Relaxed structures from a DFT study of AlMe2Cl adsorbed on GaN(0001), with H on three in four of the top Ga atoms

They can include metastable forms and reference structures, such as a clean host or a free molecule. Learned potentials proposed many of the starting structures, and made any amorphous part.

A slab (AlC2ClGa48H24N48), relaxed in r2SCAN+rVV10 with the first 57 atoms held:
124
Lattice="11.0056 0 0 -5.5028 9.5311 0 0 0 32" pbc="T T F"
H 1.828 0.011 5
H -0.904 1.589 5
H 1.828 3.166 5
H 7.331 3.188 5
H 4.598 4.766 5
H 7.331 6.343 5
H 1.828 6.365 5
H -0.904 7.943 5
H 1.828 9.52 5
N 7.339 0.003 6.02
N 4.586 1.589 5.953
N 10.085 1.589 6.02
N 1.836 3.18 6.02
N 7.339 3.174 6.02
N -0.917 4.766 5.953
N 4.582 4.766 6.02
N -3.667 6.357 6.02
N 1.836 6.351 6.02
N -0.921 7.943 6.02
N 4.586 7.943 5.953
N -3.667 9.528 6.02
Ga 3.708 0.068 6.603
Ga 0.917 1.589 6.64
Ga 6.341 1.589 6.603
Ga 3.708 3.109 6.603
Ga -1.795 3.245 6.603
Ga 0.839 4.766 6.603
Ga 6.42 4.766 6.64
Ga -1.795 6.286 6.603
Ga 3.708 6.422 6.603
Ga 0.917 7.943 6.64
Ga 6.341 7.943 6.603
Ga 3.708 9.463 6.603
N 3.668 0 8.559
N 9.171 0 8.559
N 0.917 1.589 8.559
N 6.42 1.589 8.559
N -1.834 3.177 8.559
N 3.668 3.177 8.559
N 0.917 4.766 8.559
N 6.42 4.766 8.559
N -1.834 6.354 8.559
N 3.668 6.354 8.559
N -4.586 7.943 8.559
N 0.917 7.943 8.559
Ga 1.834 0 9.197
Ga 7.337 0 9.197
Ga -0.917 1.589 9.197
Ga 4.586 1.589 9.197
Ga 1.834 3.177 9.197
Ga 7.337 3.177 9.197
Ga -0.917 4.766 9.197
Ga 4.586 4.766 9.197
Ga -3.668 6.354 9.197
Ga 1.834 6.354 9.197
Ga -0.917 7.943 9.197
Ga 4.586 7.943 9.197
N 10.084 1.586 11.136
N 1.825 3.175 11.145
N 7.343 3.186 11.135
N -0.926 4.764 11.145
N 4.596 4.771 11.133
N 1.838 6.363 11.15
N 7.335 6.354 11.138
N -0.915 7.935 11.135
N 4.589 7.947 11.137
N -3.677 9.528 11.13
N 1.841 9.525 11.133
N 4.587 1.586 11.166
Ga 3.665 3.206 11.748
Ga 0.903 4.775 11.749
Ga 0.901 1.568 11.789
Ga 6.461 1.59 11.763
Ga 9.17 3.167 11.807
Ga 6.429 4.77 11.816
Ga -1.845 6.356 11.804
Ga 3.694 6.364 11.791
Ga 6.415 7.939 11.815
Ga 0.911 7.96 11.798
Ga -1.857 9.498 11.765
Ga 3.674 9.526 11.819
N 9.168 0.002 13.739
N 0.906 1.573 13.715
N 6.444 1.587 13.721
N 3.662 3.189 13.737
N 0.914 4.775 13.728
N 6.417 4.767 13.73
N 3.695 6.348 13.732
N -1.83 6.356 13.742
N -4.581 7.954 13.735
N 0.913 7.955 13.739
N -1.844 9.503 13.726
N 9.166 3.171 13.751
Ga 4.596 1.569 13.992
Ga 1.813 3.147 14.246
Ga 1.864 6.382 14.209
Ga -0.936 4.76 14.315
Ga 7.314 6.368 14.446
Ga 10.079 1.569 14.463
Ga 7.322 3.196 14.467
Ga 4.621 4.783 14.483
Ga -0.913 7.931 14.478
Ga 4.602 7.963 14.476
Ga -3.685 9.522 14.476
Ga 1.856 9.53 14.484
H 1.674 3.225 15.928
H 7.3 0.017 16.034
H 1.877 0.082 16.026
H -0.839 1.625 16.021
H 7.283 3.145 16.019
H 4.568 4.684 16.031
H -3.655 6.336 16.005
H -0.926 7.941 16.032
H 4.58 7.932 16.027
H -2.006 5.203 16.131
C -1.13 4.686 16.553
Cl 1.868 6.228 16.601
Al 0.809 4.295 16.924
H -1.557 3.769 16.968
H -0.972 5.411 17.371
C 1.049 3.608 18.711
H 0.555 2.641 18.826
H 2.108 3.465 18.938
H 0.638 4.284 19.465

A slab (AlC2ClGa48H24N48), relaxed in r2SCAN+rVV10 with the first 57 atoms held:
124
Lattice="11.0056 0 0 -5.5028 9.5311 0 0 0 32" pbc="T T F"
H 1.828 0.011 5
H -0.904 1.589 5
H 1.828 3.166 5
H 7.331 3.188 5
H 4.598 4.766 5
H 7.331 6.343 5
H 1.828 6.365 5
H -0.904 7.943 5
H 1.828 9.52 5
N 7.339 0.003 6.02
N 4.586 1.589 5.953
N 10.085 1.589 6.02
N 1.836 3.18 6.02
N 7.339 3.174 6.02
N -0.917 4.766 5.953
N 4.582 4.766 6.02
N -3.667 6.357 6.02
N 1.836 6.351 6.02
N -0.921 7.943 6.02
N 4.586 7.943 5.953
N -3.667 9.528 6.02
Ga 3.708 0.068 6.603
Ga 0.917 1.589 6.64
Ga 6.341 1.589 6.603
Ga 3.708 3.109 6.603
Ga -1.795 3.245 6.603
Ga 0.839 4.766 6.603
Ga 6.42 4.766 6.64
Ga -1.795 6.286 6.603
Ga 3.708 6.422 6.603
Ga 0.917 7.943 6.64
Ga 6.341 7.943 6.603
Ga 3.708 9.463 6.603
N 3.668 0 8.559
N 9.171 0 8.559
N 0.917 1.589 8.559
N 6.42 1.589 8.559
N -1.834 3.177 8.559
N 3.668 3.177 8.559
N 0.917 4.766 8.559
N 6.42 4.766 8.559
N -1.834 6.354 8.559
N 3.668 6.354 8.559
N -4.586 7.943 8.559
N 0.917 7.943 8.559
Ga 1.834 0 9.197
Ga 7.337 0 9.197
Ga -0.917 1.589 9.197
Ga 4.586 1.589 9.197
Ga 1.834 3.177 9.197
Ga 7.337 3.177 9.197
Ga -0.917 4.766 9.197
Ga 4.586 4.766 9.197
Ga -3.668 6.354 9.197
Ga 1.834 6.354 9.197
Ga -0.917 7.943 9.197
Ga 4.586 7.943 9.197
N 1.823 0.001 11.134
N -0.916 1.587 11.139
N 1.824 3.174 11.138
N 7.342 3.189 11.134
N -0.918 4.759 11.143
N 4.594 4.771 11.134
N 7.327 6.353 11.134
N -0.916 7.936 11.143
N 4.588 7.946 11.137
N 1.843 9.529 11.13
N 4.584 1.592 11.166
N 1.838 6.351 11.151
Ga -1.862 9.514 11.748
Ga 0.91 1.584 11.82
Ga 6.458 1.594 11.759
Ga 3.649 3.214 11.768
Ga 9.171 3.165 11.804
Ga 0.912 4.755 11.784
Ga 6.421 4.769 11.821
Ga -1.854 6.337 11.767
Ga 3.694 6.362 11.793
Ga 6.414 7.942 11.816
Ga 0.929 7.954 11.768
Ga 3.679 9.528 11.814
N 0.918 1.583 13.736
N 6.445 1.594 13.714
N 3.65 3.197 13.732
N 9.167 3.181 13.743
N 6.417 4.774 13.739
N -1.848 6.347 13.714
N 3.69 6.351 13.736
N -4.585 7.95 13.734
N 0.929 7.952 13.718
N -1.84 9.517 13.739
N 3.657 9.53 13.735
N 0.916 4.756 13.756
Ga 4.596 1.603 13.991
Ga 1.863 6.354 14.216
Ga -0.91 7.923 14.244
Ga -0.93 4.769 14.313
Ga 10.087 1.568 14.447
Ga 7.359 0.014 14.474
Ga 1.824 3.138 14.483
Ga 7.329 3.203 14.466
Ga 4.608 4.773 14.486
Ga 7.304 6.367 14.459
Ga 4.595 7.961 14.476
Ga -3.709 9.528 14.485
H -0.902 7.773 15.927
H 7.229 0.027 16.02
H -0.917 1.612 16.007
H 7.296 3.143 16.018
H 1.832 3.171 16.036
H 4.567 4.734 16.036
H -3.584 6.384 16.016
H 4.585 7.941 16.026
H -3.59 9.53 16.034
H -0.991 3.616 16.135
C -1.046 4.627 16.568
Cl 1.768 6.455 16.61
H -2.058 4.67 16.981
Al -0.436 6.503 16.953
H -0.339 4.416 17.392
C -0.925 7.069 18.73
H -2.012 7.132 18.832
H -0.517 8.057 18.955
H -0.56 6.378 19.494

A slab (AlC2ClGa48H24N48), relaxed in r2SCAN+rVV10 with the first 57 atoms held:
124
Lattice="11.0056 0 0 -5.5028 9.5311 0 0 0 32" pbc="T T F"
H 1.828 0.011 5
H -0.904 1.589 5
H 1.828 3.166 5
H 7.331 3.188 5
H 4.598 4.766 5
H 7.331 6.343 5
H 1.828 6.365 5
H -0.904 7.943 5
H 1.828 9.52 5
N 7.339 0.003 6.02
N 4.586 1.589 5.953
N 10.085 1.589 6.02
N 1.836 3.18 6.02
N 7.339 3.174 6.02
N -0.917 4.766 5.953
N 4.582 4.766 6.02
N -3.667 6.357 6.02
N 1.836 6.351 6.02
N -0.921 7.943 6.02
N 4.586 7.943 5.953
N -3.667 9.528 6.02
Ga 3.708 0.068 6.603
Ga 0.917 1.589 6.64
Ga 6.341 1.589 6.603
Ga 3.708 3.109 6.603
Ga -1.795 3.245 6.603
Ga 0.839 4.766 6.603
Ga 6.42 4.766 6.64
Ga -1.795 6.286 6.603
Ga 3.708 6.422 6.603
Ga 0.917 7.943 6.64
Ga 6.341 7.943 6.603
Ga 3.708 9.463 6.603
N 3.668 0 8.559
N 9.171 0 8.559
N 0.917 1.589 8.559
N 6.42 1.589 8.559
N -1.834 3.177 8.559
N 3.668 3.177 8.559
N 0.917 4.766 8.559
N 6.42 4.766 8.559
N -1.834 6.354 8.559
N 3.668 6.354 8.559
N -4.586 7.943 8.559
N 0.917 7.943 8.559
Ga 1.834 0 9.197
Ga 7.337 0 9.197
Ga -0.917 1.589 9.197
Ga 4.586 1.589 9.197
Ga 1.834 3.177 9.197
Ga 7.337 3.177 9.197
Ga -0.917 4.766 9.197
Ga 4.586 4.766 9.197
Ga -3.668 6.354 9.197
Ga 1.834 6.354 9.197
Ga -0.917 7.943 9.197
Ga 4.586 7.943 9.197
N 1.837 0.009 11.145
N 7.329 0.002 11.135
N -0.916 1.598 11.13
N 4.589 1.597 11.145
N 1.835 3.183 11.136
N 7.338 3.179 11.138
N -0.915 4.76 11.137
N 4.59 4.756 11.135
N 7.337 6.343 11.133
N 1.826 6.352 11.133
N -0.912 7.935 11.15
N 4.583 7.943 11.166
Ga 3.683 0.008 11.749
Ga -4.559 7.931 11.748
Ga 9.154 0.037 11.765
Ga 0.907 1.613 11.789
Ga 6.427 1.597 11.804
Ga -1.835 3.183 11.815
Ga 3.66 3.183 11.807
Ga 0.909 4.764 11.819
Ga 6.42 4.756 11.816
Ga -1.838 6.327 11.791
Ga 3.649 6.318 11.763
Ga 0.936 7.939 11.798
N 9.152 0.023 13.726
N 0.909 1.606 13.715
N 6.419 1.584 13.742
N -1.826 3.168 13.735
N 0.92 4.768 13.739
N 6.422 4.768 13.73
N -1.853 6.335 13.732
N 3.656 6.334 13.721
N -4.572 7.943 13.737
N 0.93 7.94 13.739
N -1.824 9.529 13.727
N 3.666 3.185 13.751
Ga 4.563 7.944 13.991
Ga 1.819 0.034 14.246
Ga -0.908 7.903 14.209
Ga 4.59 1.608 14.316
Ga 7.361 3.19 14.446
Ga 7.325 0.003 14.478
Ga -0.916 1.608 14.476
Ga 1.823 3.195 14.463
Ga -0.908 4.742 14.476
Ga 4.61 4.769 14.467
Ga 1.822 6.336 14.484
Ga 7.335 6.315 14.483
H 1.957 0.115 15.928
H 7.34 0.008 16.032
H -0.867 1.511 16.026
H 1.828 3.091 16.021
H 7.315 3.175 16.005
H -0.923 4.776 16.027
H 4.585 4.829 16.019
H 1.868 6.378 16.034
H 7.276 6.411 16.03
H 5.507 2.318 16.129
C 4.624 1.812 16.552
Cl -1.042 7.977 16.6
Al 3.315 0.329 16.923
H 4.043 2.637 16.973
H 5.177 1.308 17.366
C 2.6 0.464 18.709
H 1.993 1.367 18.819
H -3.543 9.141 18.941
H 3.39 0.5 19.464

A slab (AlC2ClGa48H24N48), relaxed in r2SCAN+rVV10 with the first 57 atoms held:
124
Lattice="11.0056 0 0 -5.5028 9.5311 0 0 0 32" pbc="T T F"
H 1.828 0.011 5
H -0.904 1.589 5
H 1.828 3.166 5
H 7.331 3.188 5
H 4.598 4.766 5
H 7.331 6.343 5
H 1.828 6.365 5
H -0.904 7.943 5
H 1.828 9.52 5
N 7.339 0.003 6.02
N 4.586 1.589 5.953
N 10.085 1.589 6.02
N 1.836 3.18 6.02
N 7.339 3.174 6.02
N -0.917 4.766 5.953
N 4.582 4.766 6.02
N -3.667 6.357 6.02
N 1.836 6.351 6.02
N -0.921 7.943 6.02
N 4.586 7.943 5.953
N -3.667 9.528 6.02
Ga 3.708 0.068 6.603
Ga 0.917 1.589 6.64
Ga 6.341 1.589 6.603
Ga 3.708 3.109 6.603
Ga -1.795 3.245 6.603
Ga 0.839 4.766 6.603
Ga 6.42 4.766 6.64
Ga -1.795 6.286 6.603
Ga 3.708 6.422 6.603
Ga 0.917 7.943 6.64
Ga 6.341 7.943 6.603
Ga 3.708 9.463 6.603
N 3.668 0 8.559
N 9.171 0 8.559
N 0.917 1.589 8.559
N 6.42 1.589 8.559
N -1.834 3.177 8.559
N 3.668 3.177 8.559
N 0.917 4.766 8.559
N 6.42 4.766 8.559
N -1.834 6.354 8.559
N 3.668 6.354 8.559
N -4.586 7.943 8.559
N 0.917 7.943 8.559
Ga 1.834 0 9.197
Ga 7.337 0 9.197
Ga -0.917 1.589 9.197
Ga 4.586 1.589 9.197
Ga 1.834 3.177 9.197
Ga 7.337 3.177 9.197
Ga -0.917 4.766 9.197
Ga 4.586 4.766 9.197
Ga -3.668 6.354 9.197
Ga 1.834 6.354 9.197
Ga -0.917 7.943 9.197
Ga 4.586 7.943 9.197
N 1.826 0 11.135
N -0.913 1.582 11.142
N 1.831 3.172 11.134
N 7.335 3.186 11.135
N 4.59 4.774 11.137
N 1.842 6.361 11.135
N 7.327 6.353 11.134
N -0.91 7.94 11.13
N 4.586 7.939 11.139
N 1.834 9.523 11.133
N 4.584 1.592 11.162
N -0.916 4.767 11.169
Ga 0.924 1.585 11.807
Ga 6.449 1.587 11.764
Ga 3.657 3.211 11.774
Ga 9.158 3.155 11.761
Ga 0.953 4.773 11.773
Ga 6.415 4.773 11.825
Ga -1.858 6.383 11.772
Ga 3.674 6.359 11.819
Ga 0.919 7.938 11.815
Ga 6.413 7.94 11.81
Ga -1.85 9.505 11.763
Ga 3.666 9.514 11.789
N 0.92 1.586 13.74
N 6.438 1.601 13.723
N 3.647 3.196 13.737
N 0.946 4.766 13.735
N 6.42 4.765 13.739
N 3.67 6.349 13.747
N -1.846 6.377 13.733
N -4.578 7.94 13.732
N 0.916 7.94 13.727
N -1.835 9.508 13.72
N 3.656 9.525 13.724
N 9.161 3.163 13.752
Ga 4.58 1.591 13.999
Ga -0.907 4.781 14.004
Ga 10.094 1.559 14.306
Ga 4.597 7.923 14.406
Ga 1.818 9.517 14.433
Ga 1.823 3.163 14.495
Ga 7.307 3.205 14.486
Ga 4.597 4.78 14.484
Ga 1.847 6.378 14.479
Ga 7.317 6.352 14.478
Ga -0.887 7.942 14.484
Ga -3.666 9.517 14.452
H 1.879 0.021 16.002
H 7.319 0.043 15.99
H 10.037 1.532 16.021
H 7.366 3.149 16.036
H 1.793 3.172 16.044
H 4.589 4.735 16.035
H -3.661 6.356 16.031
H 1.821 6.37 16.033
H -0.92 7.954 16.033
C 4.577 8.239 16.416
H 3.584 8.71 16.486
H 5.503 8.831 16.501
H 4.631 7.38 17.079
Al 9.932 0.695 17.551
H 7.658 1.721 18.051
H 7.668 0.029 18.526
C 8.27 0.939 18.504
Cl 0.747 1.062 18.533
H 8.49 1.23 19.534

A slab (Ga48H18N48), relaxed in r2SCAN+rVV10 with the first 57 atoms held:
114
Lattice="11.0056 0 0 -5.5028 9.5311 0 0 0 28" pbc="T T F"
H 1.828 0.011 5
H -0.904 1.589 5
H 1.828 3.166 5
H 7.331 3.188 5
H 4.598 4.766 5
H 7.331 6.343 5
H 1.828 6.365 5
H -0.904 7.943 5
H 1.828 9.52 5
N 7.339 0.003 6.02
N 4.586 1.589 5.953
N 10.085 1.589 6.02
N 1.836 3.18 6.02
N 7.339 3.174 6.02
N -0.917 4.766 5.953
N 4.582 4.766 6.02
N -3.667 6.357 6.02
N 1.836 6.351 6.02
N -0.921 7.943 6.02
N 4.586 7.943 5.953
N -3.667 9.528 6.02
Ga 3.708 0.068 6.603
Ga 0.917 1.589 6.64
Ga 6.341 1.589 6.603
Ga 3.708 3.109 6.603
Ga -1.795 3.245 6.603
Ga 0.839 4.766 6.603
Ga 6.42 4.766 6.64
Ga -1.795 6.286 6.603
Ga 3.708 6.422 6.603
Ga 0.917 7.943 6.64
Ga 6.341 7.943 6.603
Ga 3.708 9.463 6.603
N 3.668 0 8.559
N 9.171 0 8.559
N 0.917 1.589 8.559
N 6.42 1.589 8.559
N -1.834 3.177 8.559
N 3.668 3.177 8.559
N 0.917 4.766 8.559
N 6.42 4.766 8.559
N -1.834 6.354 8.559
N 3.668 6.354 8.559
N -4.586 7.943 8.559
N 0.917 7.943 8.559
Ga 1.834 0 9.197
Ga 7.337 0 9.197
Ga -0.917 1.589 9.197
Ga 4.586 1.589 9.197
Ga 1.834 3.177 9.197
Ga 7.337 3.177 9.197
Ga -0.917 4.766 9.197
Ga 4.586 4.766 9.197
Ga -3.668 6.354 9.197
Ga 1.834 6.354 9.197
Ga -0.917 7.943 9.197
Ga 4.586 7.943 9.197
N 1.824 0.008 11.133
N 7.34 -0.001 11.131
N -0.912 1.597 11.134
N 1.822 3.177 11.134
N 7.344 3.187 11.134
N -0.914 4.756 11.135
N 4.594 4.766 11.132
N 1.831 6.346 11.133
N 7.331 6.345 11.132
N 4.588 1.597 11.163
N -0.913 7.935 11.162
N 4.585 7.943 11.164
Ga 3.642 0.003 11.732
Ga 9.168 0.034 11.778
Ga 0.908 1.6 11.831
Ga 6.459 1.6 11.775
Ga -1.83 3.179 11.829
Ga 3.641 3.213 11.776
Ga 0.907 4.76 11.827
Ga 6.42 4.76 11.831
Ga -1.852 6.309 11.775
Ga 3.655 6.326 11.778
Ga -4.559 7.938 11.779
Ga 0.955 7.937 11.781
N 3.651 0.002 13.746
N 9.149 0.018 13.737
N 0.917 1.587 13.741
N 6.449 1.586 13.73
N -1.832 3.176 13.743
N 3.657 3.202 13.731
N 0.921 4.764 13.74
N 6.424 4.769 13.74
N -1.856 6.334 13.73
N 3.657 6.332 13.735
N -4.568 7.95 13.736
N 0.939 7.94 13.733
Ga 4.602 1.619 14.01
Ga -0.91 7.914 14.013
Ga 4.577 7.943 14.013
Ga 1.787 0.027 14.504
Ga -0.91 1.613 14.491
Ga 1.809 3.176 14.491
Ga 7.36 3.205 14.492
Ga -0.902 4.741 14.489
Ga 4.618 4.765 14.495
Ga 1.823 6.32 14.496
Ga 7.321 6.337 14.495
Ga 1.83 9.53 14.497
H 10.087 1.537 16.037
H 7.298 3.148 16.037
H 1.873 3.158 16.037
H -0.923 4.816 16.034
H 4.573 4.767 16.041
H -3.67 6.398 16.041
H 1.844 6.4 16.04
H -3.625 9.506 16.047
H 1.789 9.517 16.044
